Relaxed point defects in CsNaBiS2 (Pc)

Each is one defect in a periodic cell, named by the atoms that it adds and removes. Nearby atoms may have rearranged, and its site needn't be the most stable one. Unless it was free, the lattice is the bulk crystal's, which may come from another functional.

One Bi vacancy (Bi11Cs12Na12S24, net moment 1 μB), relaxed in r2SCAN+rVV10:
59
Lattice="0 -10.1332 0 -8.0746 -20.2664 -7.3997 10.2161 -20.2664 -14.5782" pbc="T T T"
Cs 2.632 -44.272 -21.467
S 4.76 -39.043 -19.423
S 4.904 -33.321 -18.97
Cs 1.867 -41.383 -18.297
Cs 2.365 -36.704 -17.916
S -0.589 -38.572 -17.408
S 0.196 -34.206 -16.966
Na 5.562 -29.334 -16.797
Bi 4.495 -33.722 -16.542
Bi -1.436 -32.401 -16.211
Bi 7.416 -32.275 -16.067
Na -1.415 -36.335 -15.883
S 3.989 -31.434 -15.569
Na 7.12 -25.875 -15.596
S 4.611 -27.127 -15.307
Cs 1.422 -29.287 -14.642
Cs 1.86 -34.134 -13.951
S -0.94 -32.1 -13.737
S 7.944 -22.011 -13.564
S 8.556 -26.47 -13.358
S -0.288 -26.491 -13.342
Na -3.686 -31.347 -13.183
Na 5.181 -21.274 -13
Bi 4.393 -26.964 -12.777
Bi -1.91 -28.292 -12.591
Bi 7.044 -28.335 -12.504
Na -1.747 -34.432 -12.313
Na 7.099 -24.281 -12.077
S 3.651 -29.267 -11.944
S -4.421 -33.659 -11.811
S 4.347 -23.504 -11.519
Cs 1.083 -21.303 -10.975
Cs 1.528 -26.766 -10.401
S -1.336 -28.708 -10.146
S -0.569 -24.284 -9.759
Na -4.073 -29.476 -9.609
Bi -4.821 -23.814 -9.311
Na 4.736 -19.138 -9.318
Bi 3.939 -23.612 -9.004
Bi -2.168 -22.452 -8.984
Na -2.288 -26.413 -8.818
S -5.08 -27.162 -8.43
S -5.422 -21.471 -8.401
S 3.175 -21.282 -8.274
S 3.871 -16.857 -7.782
Cs -7.851 -29.429 -7.284
Cs 0.304 -19.267 -7.18
Cs 0.927 -14.265 -6.721
S -1.64 -22.155 -6.518
Bi -4.596 -16.66 -5.964
S -2.035 -16.582 -6.019
Na -4.118 -20.997 -5.834
Bi 3.491 -16.785 -5.253
Na -2.655 -14.011 -4.86
S 2.75 -9.032 -4.693
Cs 0.621 -11.519 -3.842
Cs 0.043 -6.968 -3.185
S -1.967 -9.789 -2.458
S -1.345 -13.982 -2.396
